Relaxed crystal structures

NdLuO3 (Pnma), relaxed in r2SCAN:
{"group": "Pnma", "cell": {"a": 5.992, "b": 8.334, "c": 5.731}, "sites": [["Nd", "4c", 0.0561, 0.25, 0.4813], ["Lu", "4a", 0, 0, 0], ["O", "4c", 0.4414, 0.25, 0.6307], ["O", "8d", 0.1948, 0.5693, 0.6919]]}
